Relaxed structures: InP/In0.625Ga0.375As on InAs0.125P0.875(001)

Each layer is strained to the substrate's lattice, and an alloy is one quasirandom cell.

Bulk In0.625Ga0.375As, strained in its (001) plane (In0.625Ga0.375As), relaxed in r2SCAN+rVV10:
{"group": "Pm", "cell": {"a": 8.358, "b": 8.358, "c": 11.881, "beta": 90.0}, "sites": [["As", "1a", 0.2494, 0, 0.6738], ["As", "1a", 0.2634, 0, 0.1772], ["As", "1a", 0.7375, 0, 0.1821], ["As", "1a", 0.7495, 0, 0.6872], ["As", "1b", 0.2499, 0.5, 0.1873], ["As", "1b", 0.262, 0.5, 0.6828], ["As", "1b", 0.737, 0.5, 0.6964], ["As", "1b", 0.7504, 0.5, 0.1923], ["As", "2c", 0.5017, 0.2502, 0.4544], ["As", "2c", 0.5114, 0.2375, 0.9352], ["As", "2c", 0.988, 0.2501, 0.9254], ["As", "2c", 0.9994, 0.237, 0.4448], ["Ga", "1a", 0.5032, 0, 0.5673], ["Ga", "1a", 0.5048, 0, 0.0575], ["Ga", "1a", 0.9962, 0, 0.5661], ["Ga", "1b", 0.5038, 0.5, 0.5685], ["Ga", "2c", 0.7452, 0.2457, 0.8083], ["In", "1a", 0.9964, 0, 0.0574], ["In", "1b", 0.5042, 0.5, 0.0583], ["In", "1b", 0.9952, 0.5, 0.567], ["In", "1b", 0.9958, 0.5, 0.0578], ["In", "2c", 0.2539, 0.2455, 0.8085], ["In", "2c", 0.2552, 0.2454, 0.3164], ["In", "2c", 0.7458, 0.2452, 0.3176]]}

A superlattice of the two layers (24 As, 7 Ga, 41 In and 24 P atoms), relaxed in r2SCAN:
96
Lattice="8.358 0 0 0 8.358 0 0 0 35.3896" pbc="T T T"
In 0.012 0 0.754
In 4.171 0 0.804
In 0.014 4.179 0.8
In 4.171 4.179 0.81
P 6.283 0 2.23
P 6.275 4.179 2.247
P 2.08 0 2.251
P 2.09 4.179 2.27
In 2.089 2.085 3.715
In 6.276 2.085 3.7
In 2.089 6.273 3.715
In 6.276 6.273 3.7
P 4.186 2.088 5.16
P 8.357 2.089 5.166
P 4.186 6.27 5.16
P 8.357 6.269 5.166
In 0.001 0 6.62
In 4.184 0 6.618
In 0.001 4.179 6.62
In 4.184 4.179 6.617
P 2.092 0 8.07
P 6.272 0 8.074
P 2.091 4.179 8.075
P 6.272 4.179 8.078
In 2.089 2.086 9.529
In 6.275 2.086 9.531
In 2.089 6.272 9.529
In 6.275 6.272 9.531
P 0.002 2.078 10.993
P 4.182 2.086 10.977
P 0.002 6.28 10.993
P 4.182 6.272 10.977
In 4.183 0 12.436
In 0 4.179 12.429
In 4.182 4.179 12.423
In 0.001 0 12.474
P 2.112 0 13.913
P 6.25 0 13.921
P 2.094 4.179 13.871
P 6.268 4.179 13.878
In 2.11 2.109 15.346
In 2.11 6.249 15.346
In 6.249 2.109 15.357
In 6.249 6.249 15.357
P 0.006 2.089 16.771
P 4.173 2.184 16.849
P 4.173 6.174 16.849
P 0.006 6.269 16.771
In 0.01 0 18.22
In 4.168 0 18.222
In 0.01 4.179 18.218
Ga 4.169 4.179 18.171
As 6.148 4.179 19.617
As 2.209 4.179 19.657
As 2.088 0 19.791
As 6.269 0 19.752
In 6.224 2.134 21.235
In 6.224 6.224 21.235
In 2.133 2.133 21.289
In 2.133 6.225 21.289
As 8.331 2.199 22.767
As 8.331 6.159 22.767
As 4.207 2.089 22.889
As 4.207 6.269 22.889
Ga 4.216 0 24.234
In 8.307 0 24.209
Ga 4.21 4.179 24.219
Ga 8.314 4.179 24.199
As 2.081 4.179 25.466
As 2.187 0 25.577
As 6.262 4.179 25.634
As 6.157 0 25.748
In 2.123 2.129 27.063
Ga 6.225 2.129 27.059
In 2.123 6.229 27.063
Ga 6.226 6.229 27.059
As 8.253 2.091 28.436
As 8.253 6.267 28.436
As 4.277 2.202 28.563
As 4.277 6.156 28.563
In 4.224 0 30.001
In 8.31 0 29.992
Ga 4.228 4.179 30.026
In 8.318 4.179 29.996
As 2.185 4.179 31.409
As 2.086 0 31.494
As 6.18 4.179 31.509
As 6.27 0 31.597
In 2.112 2.113 33.029
In 2.112 6.245 33.029
In 6.254 2.114 33.104
In 6.254 6.244 33.104
As 0.025 2.112 34.603
As 4.161 2.093 34.643
As 0.025 6.246 34.603
As 4.161 6.265 34.643
